Relaxed structures: P63/mmc Zr(10-11) on I-42d AgInTe2(110)

6 cells of Zr(10-11) on 2 of AgInTe2(110), with [01-1-1] along [1-11]; the film is strained by +3.0% and −0.4% in the plane and −1.2% along its normal. The learned potential PET-MAD placed the film on the substrate, for up to three pairs of terminations. DFT then relaxed up to 6 Å on each side of the interface, with the rest of the substrate held and the rest of the film rigid, and the same atoms of each slab alone.

The interface (Ag20In20Te40Zr60), relaxed in r2SCAN+rVV10:
140
Lattice="7.8335 0 0 2.9415 14.8837 0 0 0 48" pbc="T T F"
Te 6.586 6.55 7.346
Te 4.14 13.991 7.346
Te 3.864 2.847 7.847
Te 9.252 10.289 7.847
In 6.213 4.16 8.545
In 3.767 11.602 8.545
Ag 3.363 0.159 8.598
Ag 8.751 7.601 8.598
Ag 5.668 7.149 9.868
Ag 3.222 14.591 9.868
Te 7.849 2.611 10.176
In 2.587 3.719 10.169
Te 2.865 6.512 10.179
Te 5.403 10.053 10.176
In 7.974 11.161 10.169
Te 8.252 13.954 10.179
In 3.917 0 12.421
Te 3.99 2.807 12.441
Ag 6.611 3.721 12.421
Te 6.661 6.496 12.402
In 1.471 7.442 12.421
Te 9.378 10.248 12.441
Ag 4.165 11.163 12.421
Te 4.215 13.938 12.402
In 0 0 14.718
Te 7.907 2.807 14.698
Ag 2.694 3.721 14.718
Te 2.744 6.496 14.737
In 5.388 7.442 14.718
Te 5.461 10.248 14.698
Ag 8.081 11.163 14.718
Te 8.132 13.938 14.737
Ag 3.917 0 17.015
Te 3.967 2.775 16.995
In 6.611 3.721 17.015
Te 6.684 6.527 17.034
Ag 1.471 7.442 17.015
Te 9.355 10.217 16.995
In 4.165 11.163 17.015
Te 4.238 13.969 17.034
Ag 0 0 19.312
Te 7.884 2.775 19.331
In 2.694 3.721 19.312
Te 2.767 6.527 19.292
Ag 5.388 7.442 19.312
Te 5.438 10.217 19.331
In 8.081 11.163 19.312
Te 8.155 13.969 19.292
In 3.917 0 21.608
Te 3.99 2.807 21.628
Ag 6.611 3.721 21.608
Te 6.661 6.496 21.589
In 1.471 7.442 21.608
Te 9.378 10.248 21.628
Ag 4.165 11.163 21.608
Te 4.215 13.938 21.589
In 0 0 23.905
Te 7.907 2.807 23.886
Ag 2.694 3.721 23.905
Te 2.744 6.496 23.925
In 5.388 7.442 23.905
Te 5.461 10.248 23.886
Ag 8.081 11.163 23.905
Te 8.132 13.938 23.925
Te 3.878 2.563 26.047
In 6.375 3.726 26.028
Te 9.365 9.921 25.993
In 4.099 11.031 26.23
Te 4.255 13.875 26.232
Te 6.485 6.523 26.299
Ag 1.405 7.074 26.365
Ag 6.972 14.652 26.392
In 8.386 10.216 28.547
Ag 1.366 0.397 28.629
Te 2.842 6.086 28.642
Te 7.277 3.328 28.689
In 3.423 2.568 28.782
Ag 7.324 7.494 28.842
Te 8.521 14.603 28.843
Te 4.79 10.088 28.89
Zr 4.488 7.592 30.495
Zr 6.657 5.25 30.749
Zr 3.24 0.029 30.788
Zr 1.165 2.517 30.77
Zr 8.193 12.473 30.83
Zr 2.479 10.055 30.866
Zr 5.687 2.044 30.994
Zr 3.58 4.555 31.101
Zr 9.228 7.089 31.068
Zr 7.066 9.442 31.054
Zr 4.993 12.051 31.093
Zr 2.865 14.442 31.11
Zr 3.107 2.151 33.136
Zr 0.959 4.649 33.065
Zr 6.644 7.104 33.122
Zr 4.524 9.632 33.124
Zr 2.44 12.101 33.119
Zr 8.154 14.598 33.171
Zr 3.468 6.639 33.436
Zr 7.736 1.648 33.499
Zr 5.612 4.103 33.496
Zr 9.13 9.108 33.54
Zr 7.07 11.582 33.529
Zr 4.956 14.067 33.51
Zr 5.199 1.783 35.529
Zr 3.078 4.264 35.529
Zr 8.791 6.744 35.529
Zr 6.67 9.225 35.529
Zr 4.549 11.706 35.529
Zr 10.261 14.186 35.529
Zr 2.011 1.295 35.956
Zr 7.723 3.775 35.956
Zr 5.602 6.256 35.956
Zr 3.482 8.737 35.956
Zr 9.194 11.217 35.956
Zr 7.073 13.698 35.956
Zr 7.299 1.405 37.935
Zr 5.178 3.885 37.935
Zr 3.057 6.366 37.935
Zr 8.77 8.846 37.935
Zr 6.649 11.327 37.935
Zr 4.528 13.808 37.935
Zr 4.239 0.814 38.442
Zr 2.118 3.295 38.442
Zr 7.83 5.775 38.442
Zr 5.71 8.256 38.442
Zr 3.589 10.736 38.442
Zr 9.301 13.217 38.442
Zr 1.51 0.887 40.27
Zr 7.223 3.368 40.27
Zr 5.102 5.848 40.27
Zr 2.981 8.329 40.27
Zr 8.693 10.809 40.27
Zr 6.572 13.29 40.27
Zr 6.321 0.364 40.676
Zr 4.2 2.845 40.676
Zr 2.079 5.325 40.676
Zr 7.792 7.806 40.676
Zr 5.671 10.287 40.676
Zr 3.55 12.767 40.676

The strained slab of P63/mmc Zr(10-11) alone (Zr60), relaxed in r2SCAN+rVV10:
60
Lattice="7.8335 0 0 2.9415 14.8837 0 0 0 23.04" pbc="T T F"
Zr 3.073 0.161 6.573
Zr 0.952 2.643 6.572
Zr 6.664 5.123 6.573
Zr 4.543 7.603 6.572
Zr 2.422 10.084 6.573
Zr 8.135 12.564 6.572
Zr 5.724 2.095 6.984
Zr 3.603 4.575 6.984
Zr 1.482 7.055 6.983
Zr 7.195 9.537 6.984
Zr 5.074 12.017 6.983
Zr 2.953 14.498 6.984
Zr 3.012 2.22 8.837
Zr 8.725 4.701 8.837
Zr 6.605 7.181 8.837
Zr 4.483 9.662 8.837
Zr 10.196 12.142 8.837
Zr 8.075 14.623 8.837
Zr 7.752 1.65 9.317
Zr 5.631 4.13 9.317
Zr 3.51 6.611 9.316
Zr 9.223 9.091 9.317
Zr 7.102 11.572 9.317
Zr 4.981 14.053 9.317
Zr 5.237 1.801 11.305
Zr 3.116 4.281 11.305
Zr 8.829 6.762 11.305
Zr 6.708 9.243 11.305
Zr 4.587 11.723 11.305
Zr 10.3 14.204 11.305
Zr 2.049 1.312 11.732
Zr 7.761 3.793 11.732
Zr 5.641 6.274 11.732
Zr 3.52 8.754 11.732
Zr 9.232 11.235 11.732
Zr 7.111 13.715 11.732
Zr 7.337 1.422 13.711
Zr 5.216 3.903 13.711
Zr 3.095 6.383 13.711
Zr 8.808 8.864 13.711
Zr 6.687 11.345 13.711
Zr 4.566 13.825 13.711
Zr 4.277 0.832 14.219
Zr 2.156 3.312 14.219
Zr 7.869 5.793 14.219
Zr 5.748 8.273 14.219
Zr 3.627 10.754 14.219
Zr 9.339 13.235 14.219
Zr 1.548 0.905 16.046
Zr 7.261 3.385 16.046
Zr 5.14 5.866 16.046
Zr 3.019 8.346 16.046
Zr 8.732 10.827 16.046
Zr 6.611 13.308 16.046
Zr 6.359 0.382 16.452
Zr 4.238 2.862 16.452
Zr 2.117 5.343 16.452
Zr 7.83 7.824 16.452
Zr 5.709 10.304 16.452
Zr 3.588 12.785 16.452
